Relaxed surfaces of PbMgF6 (R-3)

Miller indices refer to the conventional cell with roughly a = 5.2 Å, c = 14.1 Å. A slab's termination, or an adsorbate's site, needn't be the most stable one. Unless it was free, the lattice is the bulk crystal's, which may come from another functional.

A (01-15) slab (48 F, 8 Mg and 8 Pb atoms), relaxed in r2SCAN with the first 26 atoms held:
64
Lattice="9.2147 0 0 -2.9115 9.9418 0 0 0 24.0035" pbc="T T F"
F 4.504 4.74 10.248
F 3.048 9.711 10.248
F -0.492 4.227 10.516
F -1.948 9.198 10.516
Pb 2.416 0.708 10.804
Pb 0.96 5.678 10.804
F 3.868 2.158 11.092
F 2.412 7.129 11.092
F 8.087 1.646 11.359
F 6.631 6.617 11.359
F 2.186 4.289 11.733
F 0.73 9.26 11.733
Mg 4.112 3.903 12.002
Mg 2.656 8.874 12.002
F 6.037 3.516 12.27
F 4.582 8.487 12.27
F 1.592 1.189 12.644
F 0.136 6.159 12.644
F 5.811 0.676 12.911
F 4.356 5.647 12.911
Pb 7.263 2.127 13.2
Pb 5.807 7.098 13.2
F -0.5 3.578 13.488
F -1.955 8.549 13.488
F 3.72 3.066 13.755
F 2.264 8.037 13.755
F 4.975 8.59 5.769
F 4.724 5.367 7.245
F 3.033 9.657 7.552
Pb 4.956 8.897 7.716
F 4.757 2.459 7.816
F -2.229 8.496 7.93
F 7.566 3.434 7.992
F 8.184 0.847 8.521
Pb 5.662 4.198 8.566
F 6.948 5.795 8.812
F 3.43 0.369 9.033
Mg 5.29 0.933 8.957
F 1.673 5.162 9.005
F 5.006 7.709 9.361
Mg 8.402 2.515 9.605
Mg -2.115 7.473 9.682
F 1.126 2.01 9.804
F 6.257 2.506 9.819
F -0.227 7.187 9.936
F 6.994 5.59 14.068
F 3.422 0.328 14.184
F 8.553 0.825 14.2
Mg -0.332 5.304 14.321
Mg 1.277 0.32 14.399
F 1.762 5.068 14.643
Mg 4.389 1.902 15.047
F 6.25 2.466 14.97
F 5.094 7.614 14.998
F -0.18 6.981 15.191
Pb 1.105 8.578 15.438
F 1.496 1.988 15.482
F -0.798 9.342 16.012
F -0.218 4.281 16.073
F 4.923 0.375 16.188
Pb 1.811 3.879 16.288
F 3.734 3.12 16.451
F 2.044 7.409 16.758
F 1.793 4.186 18.235

A (01-15) slab (48 F, 8 Mg and 8 Pb atoms), relaxed in r2SCAN with the first 41 atoms held:
64
Lattice="9.2147 0 0 -2.9115 9.9418 0 0 0 24.0035" pbc="T T F"
F 4.975 8.59 4.519
F 4.724 5.367 5.995
F 3.033 9.657 6.302
Pb 4.956 8.897 6.466
F 4.757 2.459 6.566
F 7.566 3.434 6.742
F -2.229 8.496 6.68
F 8.184 0.847 7.271
Pb 5.662 4.198 7.316
F 6.948 5.795 7.562
Mg 5.29 0.933 7.707
F 3.43 0.369 7.783
F 1.673 5.162 7.755
F 5.006 7.709 8.111
Mg 8.402 2.515 8.355
Mg -2.115 7.473 8.432
F 1.126 2.01 8.554
F 6.257 2.506 8.569
F -0.227 7.187 8.686
F 4.504 4.74 8.998
F 3.048 9.711 8.998
F -0.492 4.227 9.266
F -1.948 9.198 9.266
Pb 2.416 0.708 9.554
Pb 0.96 5.678 9.554
F 3.868 2.158 9.842
F 2.412 7.129 9.842
F 8.087 1.646 10.109
F 6.631 6.617 10.109
F 2.186 4.289 10.483
F 0.73 9.26 10.483
Mg 4.112 3.903 10.752
Mg 2.656 8.874 10.752
F 6.037 3.516 11.02
F 4.582 8.487 11.02
F 1.592 1.189 11.394
F 0.136 6.159 11.394
F 5.811 0.676 11.661
F 4.356 5.647 11.661
Pb 7.263 2.127 11.95
Pb 5.807 7.098 11.95
F -0.437 3.509 12.238
F -1.873 8.555 12.207
F 3.772 3.008 12.432
F 2.137 8.195 12.636
F 6.995 5.564 12.783
F 8.519 0.777 12.931
F 3.334 0.365 13.024
Mg 1.237 0.323 13.139
Mg -0.331 5.285 13.057
F 1.737 5.027 13.449
F 6.255 2.448 13.732
Mg 4.383 1.914 13.803
F 5.141 7.637 13.754
F -0.2 6.949 13.978
F 1.389 1.973 14.268
Pb 0.976 8.62 14.312
F -0.3 4.281 14.832
F -0.95 9.325 14.806
F 4.814 0.427 15.032
Pb 1.71 3.84 15.099
F 3.666 3.155 15.16
F 1.907 7.493 15.671
F 1.69 4.06 17.056

A (01-15) slab with CO added as an adsorbate (1 C, 48 F, 8 Mg, 1 O and 8 Pb atoms), relaxed in r2SCAN with the first 41 atoms held:
66
Lattice="9.2147 0 0 -2.9115 9.9418 0 0 0 24.0035" pbc="T T F"
F 4.975 8.59 4.519
F 4.724 5.367 5.995
F 3.033 9.657 6.302
Pb 4.956 8.897 6.466
F 4.757 2.459 6.566
F 7.566 3.434 6.742
F -2.229 8.496 6.68
F 8.184 0.847 7.271
Pb 5.662 4.198 7.316
F 6.948 5.795 7.562
Mg 5.29 0.933 7.707
F 3.43 0.369 7.783
F 1.673 5.162 7.755
F 5.006 7.709 8.111
Mg 8.402 2.515 8.355
Mg -2.115 7.473 8.432
F 1.126 2.01 8.554
F 6.257 2.506 8.569
F -0.227 7.187 8.686
F 4.504 4.74 8.998
F 3.048 9.711 8.998
F -0.492 4.227 9.266
F -1.948 9.198 9.266
Pb 2.416 0.708 9.554
Pb 0.96 5.678 9.554
F 3.868 2.158 9.842
F 2.412 7.129 9.842
F 8.087 1.646 10.109
F 6.631 6.617 10.109
F 2.186 4.289 10.483
F 0.73 9.26 10.483
Mg 4.112 3.903 10.752
Mg 2.656 8.874 10.752
F 6.037 3.516 11.02
F 4.582 8.487 11.02
F 1.592 1.189 11.394
F 0.136 6.159 11.394
F 5.811 0.676 11.661
F 4.356 5.647 11.661
Pb 7.263 2.127 11.95
Pb 5.807 7.098 11.95
F -0.442 3.505 12.244
F -1.901 8.57 12.247
F 3.793 3.015 12.43
F 2.134 8.194 12.651
F 7.016 5.583 12.786
F 8.493 0.756 12.927
F 3.316 0.381 13.019
Mg -0.302 5.27 13.07
Mg 1.215 0.366 13.151
F 1.736 4.97 13.446
F 6.264 2.467 13.732
Mg 4.399 1.905 13.784
F 5.086 7.552 13.764
F -0.187 6.959 13.966
F 1.35 2.024 14.213
Pb 0.943 8.646 14.295
F -0.971 9.35 14.812
F -0.276 4.354 14.875
F 4.885 0.398 14.97
F 3.661 3.01 15.195
Pb 1.731 3.844 15.158
F 1.791 7.591 15.78
C 3.341 5.639 15.986
O 4.204 6.189 16.436
F 1.498 3.536 17.099

A (01-15) slab with CO added as an adsorbate (1 C, 48 F, 8 Mg, 1 O and 8 Pb atoms), relaxed in r2SCAN with the first 41 atoms held:
66
Lattice="9.2147 0 0 -2.9115 9.9418 0 0 0 24.0035" pbc="T T F"
F 4.975 8.59 4.519
F 4.724 5.367 5.995
F 3.033 9.657 6.302
Pb 4.956 8.897 6.466
F 4.757 2.459 6.566
F 7.566 3.434 6.742
F -2.229 8.496 6.68
F 8.184 0.847 7.271
Pb 5.662 4.198 7.316
F 6.948 5.795 7.562
Mg 5.29 0.933 7.707
F 3.43 0.369 7.783
F 1.673 5.162 7.755
F 5.006 7.709 8.111
Mg 8.402 2.515 8.355
Mg -2.115 7.473 8.432
F 1.126 2.01 8.554
F 6.257 2.506 8.569
F -0.227 7.187 8.686
F 4.504 4.74 8.998
F 3.048 9.711 8.998
F -0.492 4.227 9.266
F -1.948 9.198 9.266
Pb 2.416 0.708 9.554
Pb 0.96 5.678 9.554
F 3.868 2.158 9.842
F 2.412 7.129 9.842
F 8.087 1.646 10.109
F 6.631 6.617 10.109
F 2.186 4.289 10.483
F 0.73 9.26 10.483
Mg 4.112 3.903 10.752
Mg 2.656 8.874 10.752
F 6.037 3.516 11.02
F 4.582 8.487 11.02
F 1.592 1.189 11.394
F 0.136 6.159 11.394
F 5.811 0.676 11.661
F 4.356 5.647 11.661
Pb 7.263 2.127 11.95
Pb 5.807 7.098 11.95
F -0.448 3.513 12.24
F -1.862 8.546 12.21
F 3.785 3.024 12.44
F 2.133 8.193 12.643
F 7.004 5.575 12.791
F 8.5 0.751 12.922
F 3.331 0.362 13.018
Mg 1.228 0.32 13.117
Mg -0.316 5.284 13.075
F 1.698 5.006 13.488
F 6.256 2.455 13.734
Mg 4.382 1.913 13.794
F 5.15 7.649 13.755
F -0.207 6.961 13.999
F 1.359 2.026 14.118
Pb 0.969 8.635 14.311
F -0.959 9.378 14.823
F -0.342 4.242 14.864
F 4.838 0.435 15.014
Pb 1.671 3.798 15.146
F 3.592 3 15.231
F 1.846 7.611 15.773
C 0.893 2.026 16.946
F 1.937 4.741 16.868
O 0.586 1.294 17.734

A (01-15) slab with CO added as an adsorbate (1 C, 48 F, 8 Mg, 1 O and 8 Pb atoms), relaxed in r2SCAN with the first 41 atoms held:
66
Lattice="9.2147 0 0 -2.9115 9.9418 0 0 0 24.0035" pbc="T T F"
F 4.975 8.59 4.519
F 4.724 5.367 5.995
F 3.033 9.657 6.302
Pb 4.956 8.897 6.466
F 4.757 2.459 6.566
F 7.566 3.434 6.742
F -2.229 8.496 6.68
F 8.184 0.847 7.271
Pb 5.662 4.198 7.316
F 6.948 5.795 7.562
Mg 5.29 0.933 7.707
F 3.43 0.369 7.783
F 1.673 5.162 7.755
F 5.006 7.709 8.111
Mg 8.402 2.515 8.355
Mg -2.115 7.473 8.432
F 1.126 2.01 8.554
F 6.257 2.506 8.569
F -0.227 7.187 8.686
F 4.504 4.74 8.998
F 3.048 9.711 8.998
F -0.492 4.227 9.266
F -1.948 9.198 9.266
Pb 2.416 0.708 9.554
Pb 0.96 5.678 9.554
F 3.868 2.158 9.842
F 2.412 7.129 9.842
F 8.087 1.646 10.109
F 6.631 6.617 10.109
F 2.186 4.289 10.483
F 0.73 9.26 10.483
Mg 4.112 3.903 10.752
Mg 2.656 8.874 10.752
F 6.037 3.516 11.02
F 4.582 8.487 11.02
F 1.592 1.189 11.394
F 0.136 6.159 11.394
F 5.811 0.676 11.661
F 4.356 5.647 11.661
Pb 7.263 2.127 11.95
Pb 5.807 7.098 11.95
F -0.5 3.553 12.266
F -1.948 8.604 12.266
F 3.821 2.8 12.367
F 2.257 8.038 12.564
F 8.502 0.79 12.94
F 7.018 5.649 12.86
F 1.741 4.847 13.114
Mg -0.3 5.334 13.084
Mg 1.22 0.424 13.166
F 3.16 0.119 13.607
F 6.251 2.484 13.714
F 5.037 7.61 13.745
Mg 4.434 1.713 13.774
F -0.123 7.128 13.898
F 1.425 2.114 14.254
Pb 1.516 8.261 14.458
F 5.483 0.119 14.563
F -0.099 4.523 14.874
F 3.813 3.096 15.042
Pb 1.95 4.062 14.978
F 2.327 6.402 15.15
C -2.311 9.301 15.215
F 0.71 8.671 16.225
O 6.573 8.85 16.184
F 1.942 3.989 16.947
